Relaxed structures from a DFT study of NH3 adsorbed on Al-terminated θ-CuAl2(001)

They can include metastable forms and reference structures, such as a clean host or a free molecule. Learned potentials proposed many of the starting structures, and made any amorphous part.

A slab (Al64Cu24H3N), relaxed in rev-vdW-DF2 with the first 48 atoms held:
92
Lattice="12.0884 0 0 0 12.0884 0 0 0 22.5" pbc="T T F"
Al 3.979 0.957 6
Al 10.023 0.957 6
Al 0.957 2.065 6
Al 7.001 2.065 6
Al 5.088 3.979 6
Al 11.132 3.979 6
Al 2.065 5.088 6
Al 8.11 5.088 6
Al 3.979 7.001 6
Al 10.023 7.001 6
Al 0.957 8.11 6
Al 7.001 8.11 6
Al 5.088 10.023 6
Al 11.132 10.023 6
Al 2.065 11.132 6
Al 8.11 11.132 6
Cu 0 0 7.218
Cu 6.044 0 7.218
Cu 3.022 3.022 7.218
Cu 9.066 3.022 7.218
Cu 0 6.044 7.218
Cu 6.044 6.044 7.218
Cu 3.022 9.066 7.218
Cu 9.066 9.066 7.218
Al 2.065 0.957 8.435
Al 8.11 0.957 8.435
Al 5.088 2.065 8.435
Al 11.132 2.065 8.435
Al 0.957 3.979 8.435
Al 7.001 3.979 8.435
Al 3.979 5.088 8.435
Al 10.023 5.088 8.435
Al 2.065 7.001 8.435
Al 8.11 7.001 8.435
Al 5.088 8.11 8.435
Al 11.132 8.11 8.435
Al 0.957 10.023 8.435
Al 7.001 10.023 8.435
Al 3.979 11.132 8.435
Al 10.023 11.132 8.435
Cu 0 0 9.653
Cu 6.044 0 9.653
Cu 3.022 3.022 9.653
Cu 9.066 3.022 9.653
Cu 0 6.044 9.653
Cu 6.044 6.044 9.653
Cu 3.022 9.066 9.653
Cu 9.066 9.066 9.653
Al 3.961 0.947 10.806
Al 10.01 0.947 10.812
Al 6.973 2.076 10.814
Al 5.079 3.963 10.828
Al 11.146 3.964 10.808
Al 2.075 5.101 10.811
Al 8.114 5.101 10.821
Al 3.968 6.995 10.816
Al 10.009 6.996 10.821
Al 0.946 8.138 10.814
Al 6.983 8.127 10.815
Al 5.086 10.024 10.835
Al 11.147 10.031 10.828
Al 8.116 11.143 10.816
Al 2.075 11.15 10.806
Al 0.959 2.063 10.864
Cu 0.011 0.033 12.145
Cu 2.989 3.011 12.146
Cu 9.033 3.033 12.115
Cu 6.038 6.039 12.125
Cu 12.078 6.077 12.115
Cu 3.029 9.072 12.118
Cu 9.071 9.073 12.125
Cu 6.038 12.082 12.118
Al 8.126 0.931 13.098
Al 5.067 2.05 13.127
Al 11.11 2.133 13.085
Al 6.922 3.921 13.092
Al 0.891 4.003 13.085
Al 3.937 5.119 13.106
Al 9.992 5.119 13.102
Al 2.091 6.984 13.098
Al 8.136 6.974 13.102
Al 5.119 8.137 13.108
Al 11.189 8.188 13.092
Al 0.971 10.043 13.126
Al 6.973 9.991 13.107
Al 3.883 11.227 13.071
Al 9.992 11.174 13.106
Al 2.027 0.994 13.283
N 1.7 1.319 15.306
H 0.999 2.063 15.445
H 1.359 0.462 15.759
H 2.57 1.598 15.774

A slab (Al64Cu24H3N), relaxed in rev-vdW-DF2 with the first 48 atoms held:
92
Lattice="12.0884 0 0 0 12.0884 0 0 0 22.5" pbc="T T F"
Al 3.979 0.957 6
Al 10.023 0.957 6
Al 0.957 2.065 6
Al 7.001 2.065 6
Al 5.088 3.979 6
Al 11.132 3.979 6
Al 2.065 5.088 6
Al 8.11 5.088 6
Al 3.979 7.001 6
Al 10.023 7.001 6
Al 0.957 8.11 6
Al 7.001 8.11 6
Al 5.088 10.023 6
Al 11.132 10.023 6
Al 2.065 11.132 6
Al 8.11 11.132 6
Cu 0 0 7.218
Cu 6.044 0 7.218
Cu 3.022 3.022 7.218
Cu 9.066 3.022 7.218
Cu 0 6.044 7.218
Cu 6.044 6.044 7.218
Cu 3.022 9.066 7.218
Cu 9.066 9.066 7.218
Al 2.065 0.957 8.435
Al 8.11 0.957 8.435
Al 5.088 2.065 8.435
Al 11.132 2.065 8.435
Al 0.957 3.979 8.435
Al 7.001 3.979 8.435
Al 3.979 5.088 8.435
Al 10.023 5.088 8.435
Al 2.065 7.001 8.435
Al 8.11 7.001 8.435
Al 5.088 8.11 8.435
Al 11.132 8.11 8.435
Al 0.957 10.023 8.435
Al 7.001 10.023 8.435
Al 3.979 11.132 8.435
Al 10.023 11.132 8.435
Cu 0 0 9.653
Cu 6.044 0 9.653
Cu 3.022 3.022 9.653
Cu 9.066 3.022 9.653
Cu 0 6.044 9.653
Cu 6.044 6.044 9.653
Cu 3.022 9.066 9.653
Cu 9.066 9.066 9.653
Al 3.967 0.951 10.816
Al 10.009 0.952 10.821
Al 0.946 2.094 10.814
Al 6.983 2.083 10.815
Al 5.086 3.98 10.835
Al 11.147 3.987 10.828
Al 2.075 5.106 10.806
Al 8.116 5.099 10.816
Al 3.961 6.991 10.806
Al 10.01 6.991 10.812
Al 6.973 8.12 10.814
Al 5.079 10.008 10.828
Al 11.146 10.009 10.808
Al 2.075 11.145 10.812
Al 8.114 11.145 10.821
Al 0.959 8.107 10.864
Cu 12.077 0.033 12.115
Cu 3.029 3.028 12.118
Cu 9.071 3.028 12.125
Cu 6.038 6.037 12.118
Cu 0.011 6.077 12.145
Cu 2.989 9.055 12.146
Cu 9.033 9.077 12.115
Cu 6.038 12.083 12.125
Al 2.091 0.94 13.098
Al 8.136 0.93 13.102
Al 5.119 2.092 13.107
Al 11.189 2.145 13.092
Al 6.973 3.947 13.107
Al 0.972 3.999 13.126
Al 9.992 5.13 13.106
Al 3.883 5.183 13.071
Al 8.126 6.975 13.098
Al 5.068 8.095 13.127
Al 11.109 8.177 13.085
Al 0.89 10.047 13.085
Al 6.922 9.965 13.092
Al 3.936 11.163 13.106
Al 9.992 11.163 13.102
Al 2.028 7.038 13.283
N 1.698 7.362 15.306
H 0.994 8.103 15.445
H 1.36 6.504 15.758
H 2.567 7.644 15.775
